Relaxed structures: Au4Al with Pt on 2 of 16 Au sites and Pb on 1 of 4 Al sites

The cell and atoms relaxed within their starting symmetry. The learned potential PET-MAD chose the sites of any additives.

The crystal (Al3Au14PbPt2), relaxed in r2SCAN:
20
Lattice="7.1926 0.212 -0.0295 0.2103 7.2258 0.085 -0.0267 0.0872 6.8651" pbc="T T T"
Au 2.66 5.989 0.095
Au 6.658 5.037 0.281
Au 7.136 0.579 0.407
Au 3.752 1.173 1.271
Al 5.916 2.688 1.303
Au 1.945 3.48 1.342
Au 4.362 4.913 1.999
Al 1.208 5.923 2.272
Au 0.737 1.45 2.914
Au 5.936 7.081 2.967
Pt 6.919 4.262 3.069
Au 4.598 2.348 3.67
Au 3.12 6.96 3.654
Au 2.471 4.2 4.16
Al 5.096 5.003 4.63
Au 0.611 6.134 4.988
Au 6.682 2.792 5.486
Pb 2.177 1.712 5.666
Au 5.041 7.277 5.795
Pt 4.167 3.598 6.427
